Relaxed structures: amorphous Al0.5P0.5O1.71N0.19 on GaN

The learned potential PET-MAD made the insulator by melting and quenching. DFT then relaxed each cell, the stacks only partly.

A periodic stack with two interfaces, and hydrogen caps where the channel is cut (Al21Ga120H18N128O81P21), relaxed in r2SCAN:
389
Lattice="9.5674 5.5237 0 -9.5674 5.5237 0 0 0 48.8256" pbc="T T T"
Ga -3.183 5.578 0.023
Ga 3.236 5.571 0.043
Ga 6.488 5.638 0.031
Ga -4.828 2.79 0.149
Ga 1.552 2.777 0.099
Ga 4.808 2.787 0.067
Ga -1.624 8.295 0.075
N -0.072 1.879 0.592
N 3.178 1.855 0.601
N -1.591 4.614 0.568
N 1.634 4.626 0.638
N -4.809 4.675 0.586
N 4.854 4.652 0.598
N 0.005 7.363 0.576
N 1.552 10.146 0.579
N -3.251 1.919 0.746
N -3.195 7.369 0.734
N -1.564 10.117 0.665
N 3.157 7.382 0.751
Ga 1.584 10.131 2.545
Ga -0.025 1.837 2.554
Ga -3.188 1.854 2.636
Ga -4.79 4.62 2.578
Ga -1.593 4.594 2.553
Ga 1.601 4.61 2.598
Ga 4.799 4.616 2.579
Ga -6.379 7.359 2.582
Ga -3.188 7.363 2.638
Ga 0.006 7.366 2.57
Ga 3.182 7.368 2.644
Ga -1.581 10.13 2.596
N 0 0 3.237
N -4.784 2.762 3.237
N -1.595 2.762 3.237
N 1.595 2.762 3.237
N 4.784 2.762 3.237
N -6.378 5.524 3.237
N -3.189 5.524 3.237
N 0 5.524 3.237
N 3.189 5.524 3.237
N 6.378 5.524 3.237
N -1.595 8.286 3.237
N 1.595 8.286 3.237
Ga 0 0 5.194
Ga -4.784 2.762 5.194
Ga -1.595 2.762 5.194
Ga 1.595 2.762 5.194
Ga 4.784 2.762 5.194
Ga -6.378 5.524 5.194
Ga -3.189 5.524 5.194
Ga 0 5.524 5.194
Ga 3.189 5.524 5.194
Ga 6.378 5.524 5.194
Ga -1.595 8.286 5.194
Ga 1.595 8.286 5.194
N -3.189 1.841 5.835
N 0 1.841 5.835
N 3.189 1.841 5.835
N -7.973 4.603 5.835
N -4.784 4.603 5.835
N -1.595 4.603 5.835
N 1.595 4.603 5.835
N 4.784 4.603 5.835
N 7.973 4.603 5.835
N -3.189 7.365 5.835
N 0 7.365 5.835
N 3.189 7.365 5.835
Ga -3.189 1.841 7.792
Ga 0 1.841 7.792
Ga 3.189 1.841 7.792
Ga -7.973 4.603 7.792
Ga -4.784 4.603 7.792
Ga -1.595 4.603 7.792
Ga 1.595 4.603 7.792
Ga 4.784 4.603 7.792
Ga 7.973 4.603 7.792
Ga -3.189 7.365 7.792
Ga 0 7.365 7.792
Ga 3.189 7.365 7.792
N 0 0 8.432
N -4.784 2.762 8.432
N -1.595 2.762 8.432
N 1.595 2.762 8.432
N 4.784 2.762 8.432
N -6.378 5.524 8.432
N -3.189 5.524 8.432
N 0 5.524 8.432
N 3.189 5.524 8.432
N 6.378 5.524 8.432
N -1.595 8.286 8.432
N 1.595 8.286 8.432
Ga 0 0 10.389
Ga -4.784 2.762 10.389
Ga -1.595 2.762 10.389
Ga 1.595 2.762 10.389
Ga 4.784 2.762 10.389
Ga -6.378 5.524 10.389
Ga -3.189 5.524 10.389
Ga 0 5.524 10.389
Ga 3.189 5.524 10.389
Ga 6.378 5.524 10.389
Ga -1.595 8.286 10.389
Ga 1.595 8.286 10.389
N -3.189 1.841 11.029
N 0 1.841 11.029
N 3.189 1.841 11.029
N -7.973 4.603 11.029
N -4.784 4.603 11.029
N -1.595 4.603 11.029
N 1.595 4.603 11.029
N 4.784 4.603 11.029
N 7.973 4.603 11.029
N -3.189 7.365 11.029
N 0 7.365 11.029
N 3.189 7.365 11.029
H -3.189 1.841 12.049
H 0 1.841 12.049
H 3.189 1.841 12.049
H -7.973 4.603 12.049
H -1.595 4.603 12.049
H 4.784 4.603 12.049
H -3.189 7.365 12.049
H 0 7.365 12.049
H 3.189 7.365 12.049
H -3.189 1.841 16.009
H 0 1.841 16.009
H 3.189 1.841 16.009
H -7.973 4.603 16.009
H -1.595 4.603 16.009
H 4.784 4.603 16.009
H -3.189 7.365 16.009
H 0 7.365 16.009
H 3.189 7.365 16.009
N -3.189 1.841 17.029
N 0 1.841 17.029
N 3.189 1.841 17.029
N -7.973 4.603 17.029
N -4.784 4.603 17.029
N -1.595 4.603 17.029
N 1.595 4.603 17.029
N 4.784 4.603 17.029
N 7.973 4.603 17.029
N -3.189 7.365 17.029
N 0 7.365 17.029
N 3.189 7.365 17.029
Ga 0 0 17.669
Ga -4.784 2.762 17.669
Ga -1.595 2.762 17.669
Ga 1.595 2.762 17.669
Ga 4.784 2.762 17.669
Ga -6.378 5.524 17.669
Ga -3.189 5.524 17.669
Ga 0 5.524 17.669
Ga 3.189 5.524 17.669
Ga 6.378 5.524 17.669
Ga -1.595 8.286 17.669
Ga 1.595 8.286 17.669
N 0 0 19.626
N -4.784 2.762 19.626
N -1.595 2.762 19.626
N 1.595 2.762 19.626
N 4.784 2.762 19.626
N -6.378 5.524 19.626
N -3.189 5.524 19.626
N 0 5.524 19.626
N 3.189 5.524 19.626
N 6.378 5.524 19.626
N -1.595 8.286 19.626
N 1.595 8.286 19.626
Ga -3.189 1.841 20.266
Ga 0 1.841 20.266
Ga 3.189 1.841 20.266
Ga -7.973 4.603 20.266
Ga -4.784 4.603 20.266
Ga -1.595 4.603 20.266
Ga 1.595 4.603 20.266
Ga 4.784 4.603 20.266
Ga 7.973 4.603 20.266
Ga -3.189 7.365 20.266
Ga 0 7.365 20.266
Ga 3.189 7.365 20.266
N -3.189 1.841 22.223
N 0 1.841 22.223
N 3.189 1.841 22.223
N -7.973 4.603 22.223
N -4.784 4.603 22.223
N -1.595 4.603 22.223
N 1.595 4.603 22.223
N 4.784 4.603 22.223
N 7.973 4.603 22.223
N -3.189 7.365 22.223
N 0 7.365 22.223
N 3.189 7.365 22.223
Ga 0 0 22.863
Ga -4.784 2.762 22.863
Ga -1.595 2.762 22.863
Ga 1.595 2.762 22.863
Ga 4.784 2.762 22.863
Ga -6.378 5.524 22.863
Ga -3.189 5.524 22.863
Ga 0 5.524 22.863
Ga 3.189 5.524 22.863
Ga 6.378 5.524 22.863
Ga -1.595 8.286 22.863
Ga 1.595 8.286 22.863
N 0 0 24.82
N -4.784 2.762 24.82
N -1.595 2.762 24.82
N 1.595 2.762 24.82
N 4.784 2.762 24.82
N -6.378 5.524 24.82
N -3.189 5.524 24.82
N 0 5.524 24.82
N 3.189 5.524 24.82
N 6.378 5.524 24.82
N -1.595 8.286 24.82
N 1.595 8.286 24.82
Ga -4.784 4.588 25.442
Ga 1.585 4.603 25.386
Ga -3.194 7.373 25.441
Ga -3.175 1.849 25.48
Ga 3.188 1.844 25.474
Ga 0.001 1.865 25.517
Ga -1.586 4.593 25.459
Ga 4.784 4.595 25.464
Ga 7.971 4.615 25.461
Ga 3.177 7.35 25.517
Ga 0.009 7.352 25.471
Ga 1.596 10.122 25.507
N 1.534 4.596 27.248
N -3.144 1.849 27.426
N -4.766 4.534 27.391
N -1.606 4.586 27.404
N 4.797 4.561 27.41
N 7.972 4.632 27.419
N -6.358 7.339 27.435
N -0.006 7.316 27.414
N -3.196 7.371 27.381
N 0.029 1.906 27.492
N -7.952 4.591 27.509
N 3.164 7.283 27.517
Ga -3.18 5.513 27.899
Ga -1.588 8.289 27.944
Ga 0.019 5.449 28.013
Ga 3.13 5.356 28.039
Ga -6.32 5.502 28.037
Ga 6.358 5.536 28.028
Ga 0.001 0.038 28.061
Ga 1.691 2.831 28.09
Ga 4.793 8.217 28.056
Ga -4.789 8.279 28.108
Ga -1.593 2.793 28.214
Ga 1.562 8.23 28.216
O 2.755 4.06 29.378
O 0.061 4.833 29.818
O -5.656 5.564 29.809
O -3.108 5.693 29.844
O 5.904 5.695 29.814
O -1.472 8.397 29.784
O -0.347 0.316 29.855
O -4.519 7.805 29.927
O 4.849 8.016 29.899
O -1.866 3.195 30.033
N 1.215 8.218 30.047
O 1.278 2.2 30.292
P -4.492 6.362 30.404
Al 1.513 4.015 30.628
P -0.249 8.036 30.628
P 5.183 6.726 30.699
Al -1.587 4.967 30.777
P 0.486 0.993 30.97
O 3.89 6.142 31.218
O -0.758 6.63 31.342
O -8.125 5.502 31.557
Al -2.021 2.522 31.716
O -0.479 1.678 31.949
O -4.434 6.195 31.901
O 6.099 7.09 31.868
O -0.138 8.783 31.978
Al 1.783 9.226 32.125
O 1.804 4.623 32.166
N -2.407 4.24 32.405
Al 2.807 5.949 32.603
O -6.022 3.98 32.719
O 1.762 7.368 32.728
Al -4.302 4.62 32.771
Al 0.037 7.046 32.983
O 8.446 5.021 33.672
O -0.469 5.712 33.966
O 3.849 5.878 34.031
O 1.335 9.715 33.95
Al -1.744 4.511 34.213
O -0.507 8.114 34.417
P -0.18 9.688 34.363
O -4.449 4.697 34.529
Al -6.292 4.109 34.573
O -1.934 3.033 35.067
O 3.36 7.993 35.278
P 4.007 6.619 35.355
O -2.256 5.7 35.608
Al -0.758 6.671 35.629
O 5.463 6.694 35.803
O -6.505 5.15 35.932
O -0.208 10.054 35.906
O 0.813 6.085 36.145
Al -3.841 5.156 36.168
Al -2.784 2.271 36.337
O 3.271 5.742 36.44
O 1.696 3.915 36.972
O -0.945 7.919 37.037
O -3.809 3.598 37.137
P 1.813 5.443 37.09
P -0.228 9.214 37.245
Al -7.426 5.189 37.348
O -4.149 6.321 37.489
N 0.863 0.968 37.649
O -1.735 1.485 37.583
O 1.22 9.187 37.687
Al 1.661 2.593 38.111
O 3.31 1.935 38.174
O -1.01 10.202 38.185
P -0.588 0.752 38.295
O 3.545 7.657 38.438
Al -4.92 3.435 38.505
O -5.961 4.998 38.549
N 1.707 5.947 38.55
P -5.177 6.465 38.605
P 2.779 6.707 39.414
O 0.911 3.119 39.598
N -0.508 1.011 39.888
N -4.597 6.691 40.037
O -4.226 3.111 40.071
O 1.803 7.895 40.22
P -0.308 2.625 40.468
O -1.466 3.506 40.49
N 3.606 5.997 40.476
Al 0.93 0.629 41.13
O -6.916 6.494 41.139
P -5.524 7.118 41.254
O 3.919 3.099 41.409
O 1.029 9.945 41.375
P -4.584 3.321 41.511
O -6.125 3.805 41.548
P 1.959 8.751 41.474
Al 3.936 4.812 41.695
O 0.302 2.127 41.837
O -3.776 4.556 41.916
O 5.169 7.742 42.48
O -4.925 6.569 42.639
O -2.333 6.439 42.666
O 1.688 7.989 42.742
P -3.564 5.746 42.966
O 4.366 5.212 43.255
Al 4.87 6.69 43.935
O -3.793 5.023 44.329
Al 1.824 7.987 44.487
O 0.859 6.483 44.803
O 6.286 6.806 44.875
O 1.664 9.791 44.921
O 1.127 3.918 45.002
O -1.138 5.013 44.987
N 3.485 7.463 44.952
O -3.193 7.653 44.965
O 1.706 1.263 45.11
O -0.558 2.128 45.448
P 0.268 5.273 45.456
P 0.868 2.498 45.684
Al -2.718 4.789 45.71
Al -2.211 1.78 46.032
P -7.857 5.359 45.974
P -3.208 7.65 46.415
P 3.435 7.347 46.51
O -2.415 3.409 46.835
O -9.108 5.341 46.846
O -6.594 5.424 46.841
O 0.33 5.337 46.975
O -3.124 6.043 46.956
O 2.057 7.987 47.001
O 1.368 2.661 47.092
O 3.467 5.886 47.061
O -4.503 8.172 47.082
O -1.958 8.283 47.087
O 4.595 8.139 47.16
O 7.602 6.4 47.528
Ga -0.095 0.062 48.661
Ga -1.746 2.748 48.654
Ga -6.433 5.537 48.745
Ga 0.03 5.513 48.808
Ga 1.62 8.285 48.815

A periodic stack with two interfaces, and hydrogen caps where the channel is cut (Al21Ga120H18N128O81P21), relaxed in r2SCAN:
389
Lattice="9.5674 5.5237 0 -9.5674 5.5237 0 0 0 46.9576" pbc="T T T"
Ga 4.768 2.775 0.025
Ga -0.186 5.544 0.018
Ga -6.381 5.572 0.003
Ga 0.024 10.999 0.003
Ga 3.143 5.526 0.053
Ga 1.622 8.292 0.105
Ga 4.787 8.254 0.108
N -4.737 4.618 0.536
N -0.02 1.819 0.563
N 1.506 4.638 0.583
N 4.774 4.657 0.62
N -0.02 7.384 0.57
N -1.594 10.077 0.598
N 3.171 1.895 0.681
N -7.953 4.594 0.688
N 6.359 7.311 0.673
N -3.208 7.37 0.666
N 3.19 7.359 0.733
N -1.601 4.518 0.753
Ga -0.007 1.841 2.549
Ga 3.188 1.854 2.6
Ga -7.972 4.607 2.611
Ga -4.773 4.614 2.558
Ga -1.595 4.588 2.642
Ga 1.577 4.607 2.567
Ga 4.79 4.613 2.577
Ga -3.188 7.37 2.585
Ga -0.012 7.37 2.569
Ga 3.191 7.362 2.642
Ga 6.382 7.353 2.598
Ga -1.598 10.115 2.555
N 0 0 3.237
N -4.784 2.762 3.237
N -1.595 2.762 3.237
N 1.595 2.762 3.237
N 4.784 2.762 3.237
N -6.378 5.524 3.237
N -3.189 5.524 3.237
N 0 5.524 3.237
N 3.189 5.524 3.237
N 6.378 5.524 3.237
N -1.595 8.286 3.237
N 1.595 8.286 3.237
Ga 0 0 5.194
Ga -4.784 2.762 5.194
Ga -1.595 2.762 5.194
Ga 1.595 2.762 5.194
Ga 4.784 2.762 5.194
Ga -6.378 5.524 5.194
Ga -3.189 5.524 5.194
Ga 0 5.524 5.194
Ga 3.189 5.524 5.194
Ga 6.378 5.524 5.194
Ga -1.595 8.286 5.194
Ga 1.595 8.286 5.194
N -3.189 1.841 5.834
N 0 1.841 5.834
N 3.189 1.841 5.834
N -7.973 4.603 5.834
N -4.784 4.603 5.834
N -1.595 4.603 5.834
N 1.595 4.603 5.834
N 4.784 4.603 5.834
N 7.973 4.603 5.834
N -3.189 7.365 5.834
N 0 7.365 5.834
N 3.189 7.365 5.834
Ga -3.189 1.841 7.791
Ga 0 1.841 7.791
Ga 3.189 1.841 7.791
Ga -7.973 4.603 7.791
Ga -4.784 4.603 7.791
Ga -1.595 4.603 7.791
Ga 1.595 4.603 7.791
Ga 4.784 4.603 7.791
Ga 7.973 4.603 7.791
Ga -3.189 7.365 7.791
Ga 0 7.365 7.791
Ga 3.189 7.365 7.791
N 0 0 8.432
N -4.784 2.762 8.432
N -1.595 2.762 8.432
N 1.595 2.762 8.432
N 4.784 2.762 8.432
N -6.378 5.524 8.432
N -3.189 5.524 8.432
N 0 5.524 8.432
N 3.189 5.524 8.432
N 6.378 5.524 8.432
N -1.595 8.286 8.432
N 1.595 8.286 8.432
Ga 0 0 10.389
Ga -4.784 2.762 10.389
Ga -1.595 2.762 10.389
Ga 1.595 2.762 10.389
Ga 4.784 2.762 10.389
Ga -6.378 5.524 10.389
Ga -3.189 5.524 10.389
Ga 0 5.524 10.389
Ga 3.189 5.524 10.389
Ga 6.378 5.524 10.389
Ga -1.595 8.286 10.389
Ga 1.595 8.286 10.389
N -3.189 1.841 11.029
N 0 1.841 11.029
N 3.189 1.841 11.029
N -7.973 4.603 11.029
N -4.784 4.603 11.029
N -1.595 4.603 11.029
N 1.595 4.603 11.029
N 4.784 4.603 11.029
N 7.973 4.603 11.029
N -3.189 7.365 11.029
N 0 7.365 11.029
N 3.189 7.365 11.029
H -3.189 1.841 12.049
H 0 1.841 12.049
H 3.189 1.841 12.049
H -7.973 4.603 12.049
H -1.595 4.603 12.049
H 4.784 4.603 12.049
H -3.189 7.365 12.049
H 0 7.365 12.049
H 3.189 7.365 12.049
H -3.189 1.841 16.009
H 0 1.841 16.009
H 3.189 1.841 16.009
H -7.973 4.603 16.009
H -1.595 4.603 16.009
H 4.784 4.603 16.009
H -3.189 7.365 16.009
H 0 7.365 16.009
H 3.189 7.365 16.009
N -3.189 1.841 17.029
N 0 1.841 17.029
N 3.189 1.841 17.029
N -7.973 4.603 17.029
N -4.784 4.603 17.029
N -1.595 4.603 17.029
N 1.595 4.603 17.029
N 4.784 4.603 17.029
N 7.973 4.603 17.029
N -3.189 7.365 17.029
N 0 7.365 17.029
N 3.189 7.365 17.029
Ga 0 0 17.669
Ga -4.784 2.762 17.669
Ga -1.595 2.762 17.669
Ga 1.595 2.762 17.669
Ga 4.784 2.762 17.669
Ga -6.378 5.524 17.669
Ga -3.189 5.524 17.669
Ga 0 5.524 17.669
Ga 3.189 5.524 17.669
Ga 6.378 5.524 17.669
Ga -1.595 8.286 17.669
Ga 1.595 8.286 17.669
N 0 0 19.626
N -4.784 2.762 19.626
N -1.595 2.762 19.626
N 1.595 2.762 19.626
N 4.784 2.762 19.626
N -6.378 5.524 19.626
N -3.189 5.524 19.626
N 0 5.524 19.626
N 3.189 5.524 19.626
N 6.378 5.524 19.626
N -1.595 8.286 19.626
N 1.595 8.286 19.626
Ga -3.189 1.841 20.266
Ga 0 1.841 20.266
Ga 3.189 1.841 20.266
Ga -7.973 4.603 20.266
Ga -4.784 4.603 20.266
Ga -1.595 4.603 20.266
Ga 1.595 4.603 20.266
Ga 4.784 4.603 20.266
Ga 7.973 4.603 20.266
Ga -3.189 7.365 20.266
Ga 0 7.365 20.266
Ga 3.189 7.365 20.266
N -3.189 1.841 22.223
N 0 1.841 22.223
N 3.189 1.841 22.223
N -7.973 4.603 22.223
N -4.784 4.603 22.223
N -1.595 4.603 22.223
N 1.595 4.603 22.223
N 4.784 4.603 22.223
N 7.973 4.603 22.223
N -3.189 7.365 22.223
N 0 7.365 22.223
N 3.189 7.365 22.223
Ga 0 0 22.863
Ga -4.784 2.762 22.863
Ga -1.595 2.762 22.863
Ga 1.595 2.762 22.863
Ga 4.784 2.762 22.863
Ga -6.378 5.524 22.863
Ga -3.189 5.524 22.863
Ga 0 5.524 22.863
Ga 3.189 5.524 22.863
Ga 6.378 5.524 22.863
Ga -1.595 8.286 22.863
Ga 1.595 8.286 22.863
N 0 0 24.82
N -4.784 2.762 24.82
N -1.595 2.762 24.82
N 1.595 2.762 24.82
N 4.784 2.762 24.82
N -6.378 5.524 24.82
N -3.189 5.524 24.82
N 0 5.524 24.82
N 3.189 5.524 24.82
N 6.378 5.524 24.82
N -1.595 8.286 24.82
N 1.595 8.286 24.82
Ga -3.165 1.853 25.446
Ga -4.786 4.601 25.407
Ga -1.592 4.614 25.432
Ga 3.184 7.358 25.439
Ga -0.003 1.843 25.469
Ga -7.975 4.608 25.474
Ga 1.585 4.617 25.494
Ga 4.767 4.599 25.49
Ga -0.01 7.346 25.509
Ga -6.368 7.359 25.489
Ga -3.19 7.365 25.459
Ga -1.573 10.13 25.516
N -4.805 4.553 27.309
N -1.644 4.667 27.314
N -3.1 1.864 27.378
N 0.023 1.862 27.403
N -7.97 4.614 27.448
N 1.596 4.63 27.442
N -3.197 7.361 27.399
N 3.182 7.353 27.375
N 4.755 4.603 27.478
N -6.338 7.325 27.459
N -0.014 7.329 27.456
N -1.525 10.154 27.559
Ga -3.229 5.494 27.919
Ga 4.809 8.221 27.896
Ga 1.61 2.795 28.023
Ga -6.342 5.466 28.045
Ga 6.389 5.548 27.987
Ga 1.579 8.289 27.981
Ga -1.514 2.871 28.101
Ga 3.15 5.555 28.119
Ga -1.591 8.245 28.083
Ga -4.759 8.268 28.116
Ga 0.115 0.108 28.178
Ga -0.057 5.376 28.266
O -0.52 3.827 29.401
O -3.471 4.995 29.739
O 2.051 2.844 29.801
O -5.978 4.879 29.831
O 5.947 5.806 29.769
N 4.923 8.166 29.838
O 0.86 0.626 29.928
O -4.4 8.124 29.939
O -1.866 8.118 29.913
O 1.651 8.235 29.867
O 2.774 5.966 29.987
O 0.265 6.133 30.02
O -2.136 2.198 30.278
P -4.684 4.211 30.272
P 1.557 6.803 30.399
P 6.021 7.122 30.548
P 1.443 1.813 30.768
P -3.123 8.116 30.811
Al -1.027 3.484 31.055
O 0.343 2.468 31.625
O 6.483 3.861 31.654
O -6.948 6.916 31.658
O -3.123 6.918 31.745
O -4.529 4.131 31.813
O 1.472 6.929 31.999
O -1.844 4.522 32.139
N 5.801 6.833 32.107
Al -3.33 5.338 32.584
Al 6.752 5.261 32.617
O 8.61 5.405 32.685
Al 4.901 8.137 33.127
O 3.091 8.47 33.08
O 0.569 9.013 33.124
P 1.701 7.906 33.212
Al -6.425 6.527 33.286
O -4.779 5.945 33.546
O -8.021 5.687 33.584
P 0.201 10.532 33.604
O -3.449 3.674 34.098
O 6.127 4.689 34.163
O 3.122 2.345 34.433
O 1.401 7.129 34.446
O 4.898 7.335 34.805
O 2.453 4.652 35.01
O -0.341 10.601 35.022
N -2.997 7.903 35.324
P -3.568 2.735 35.354
P 3.076 3.382 35.523
P 6.065 3.911 35.471
O -2.246 1.951 35.565
Al 1.609 5.99 35.79
P -3.52 6.509 35.776
O 4.559 3.807 35.949
Al 8.06 5.953 36.055
O 0.214 5.334 36.457
O -2.449 5.703 36.478
O -3.948 3.577 36.562
N 6.937 4.591 36.57
O 2.465 2.825 36.792
O 2.644 6.757 36.952
Al -1.05 5.19 37.517
O 8.77 5.873 37.627
P 2.256 7.703 38.108
O 0.852 8.156 38.084
O 5.642 7.199 38.204
O 3.313 8.798 38.211
Al -4.525 3.526 38.273
O -1.228 3.607 38.322
Al -1.735 9.91 38.294
O -2.21 8.219 38.49
Al 2.38 2.778 38.57
O -4.922 5.449 38.57
O 2.189 4.435 39.049
O -1.261 6.036 39.038
O -5.543 7.805 39.075
Al -0.141 0.791 39.174
O 1.224 1.743 39.247
O 6.491 5.067 39.281
P 6.194 6.521 39.42
O 2.603 6.849 39.44
P -4.885 6.55 39.585
P -1.916 7.264 39.627
O -1.823 1.682 39.748
P -1.865 3.379 39.7
N -3.389 3.701 39.804
O -0.493 10.235 39.772
P 2.249 5.495 40.142
N -3.382 6.795 40.279
O 5.36 6.805 40.643
O 0.911 5.661 40.818
O -1.189 7.838 40.796
O -1.061 3.776 40.915
O 3.363 5.233 41.122
O -5.399 6.271 41.102
Al -0.286 9.283 41.247
O -5.8 3.424 41.257
O 1.314 8.517 41.434
Al -4.055 3.312 41.518
P -3.925 6.329 41.851
Al -0.162 4.933 41.998
Al 4.551 6.144 42.148
P 2.603 8.698 42.209
O -3.626 4.902 42.263
O -0.876 10.053 42.65
O 5.824 7.633 42.791
O 0.812 3.845 42.917
O -1.009 6.086 42.923
O 5.241 4.857 43.038
N 3.102 7.315 43.029
N -3.638 7.353 43.005
O -7.152 4.342 43.149
O 3.127 2.96 43.18
O 1.185 1.417 43.274
P 1.68 2.826 43.625
Al 4.806 3.282 43.585
Al -1.998 6.937 44.034
Al -7.931 5.507 44.188
Al -1.381 10.173 44.271
Al -3.23 1.865 44.422
P 3.126 7.255 44.629
O -1.638 8.516 44.911
O 6.937 5.782 45.047
O 1.511 3.095 45.134
O 2.977 5.82 45.146
O 0.133 10.683 45.123
O -2.255 3.015 45.23
O -6.642 5.878 45.245
O 4.593 7.712 45.179
O 2.075 8.188 45.237
O 5.054 3.058 45.265
O -1.844 6.035 45.587
Ga -1.656 8.231 46.799
Ga -1.65 2.748 46.909
Ga 1.586 2.764 46.929
Ga -3.065 5.536 46.943
Ga 6.415 5.5 46.898
